Relaxed structures: C2/c Nb2O5(100) on Pmc21 AlInN2(010) [wurtzite (10-10)]

2 cells of Nb2O5(100) on 3 of AlInN2(010), with [001] along [001]; the film is strained by +1.3% and −3.2% in the plane and +0.7% along its normal. The learned potential PET-MAD placed the film on the substrate, for up to three pairs of terminations. DFT then relaxed up to 6 Å on each side of the interface, with the rest of the substrate held and the rest of the film rigid, and the same atoms of each slab alone.

The strained slab of C2/c Nb2O5(100) alone (24 Nb and 60 O atoms), relaxed in r2SCAN+rVV10:
84
Lattice="0 5.3682 0 -9.8641 0 0 0 0 30.72" pbc="T T F"
O -0.756 1.708 6.567
O -5.806 1.815 6.612
O -0.523 4.393 6.568
O -5.336 4.498 6.611
O -3.258 2.084 7.061
O -7.885 4.769 7.064
Nb -9.384 0.585 7.366
Nb -4.444 0.594 7.376
Nb -6.701 3.278 7.378
Nb -1.761 3.269 7.367
O -8.213 2.092 7.588
O -2.931 4.776 7.588
O -0.092 0.382 9.163
O -5.02 0.557 9.183
O -1.189 3.065 9.163
O -6.124 3.241 9.184
O -7.721 1.216 10.513
O -2.789 1.207 10.544
O -8.354 3.892 10.544
O -3.422 3.901 10.513
Nb -9.314 0.007 10.911
Nb -4.384 0.01 10.902
Nb -6.759 2.693 10.904
Nb -1.828 2.69 10.912
O -5.198 1.845 11.722
O -0.259 1.836 11.715
O -5.945 4.53 11.722
O -1.02 4.521 11.715
O -8.411 0.139 12.835
O -3.479 0.139 12.835
O -7.663 2.823 12.83
O -2.731 2.823 12.83
Nb -9.232 1.968 13.646
Nb -4.3 1.968 13.646
Nb -6.842 4.653 13.642
Nb -1.91 4.653 13.642
O -5.895 0.772 14.027
O -0.963 0.772 14.027
O -5.245 3.458 14.022
O -0.313 3.458 14.022
O -8.578 1.528 15.383
O -3.646 1.528 15.383
O -7.496 4.206 15.378
O -2.564 4.206 15.378
O -5.9 2.272 16.736
O -0.968 2.272 16.736
O -5.242 4.956 16.737
O -0.31 4.956 16.737
Nb -9.235 1.083 17.119
Nb -4.302 1.083 17.119
Nb -6.839 3.766 17.114
Nb -1.907 3.766 17.114
O -7.664 0.224 17.928
O -2.732 0.224 17.928
O -8.411 2.914 17.928
O -3.479 2.914 17.928
O -5.197 1.217 19.039
O -0.265 1.217 19.039
O -5.945 3.901 19.044
O -1.013 3.901 19.044
Nb -6.765 0.378 19.844
Nb -1.833 0.378 19.844
Nb -9.306 3.064 19.843
Nb -4.374 3.064 19.843
O -7.716 1.853 20.238
O -2.784 1.853 20.238
O -8.359 4.539 20.242
O -3.427 4.539 20.242
O -5.01 2.591 21.584
O -0.078 2.591 21.584
O -6.133 5.28 21.586
O -1.201 5.28 21.586
Nb -9.394 2.498 23.384
Nb -4.462 2.498 23.384
Nb -6.689 5.181 23.384
Nb -1.757 5.181 23.384
O -8.225 0.931 23.46
O -3.293 0.931 23.46
O -7.848 3.615 23.458
O -2.916 3.615 23.458
O -5.745 1.284 24.181
O -0.813 1.284 24.181
O -5.394 3.968 24.18
O -0.462 3.968 24.18
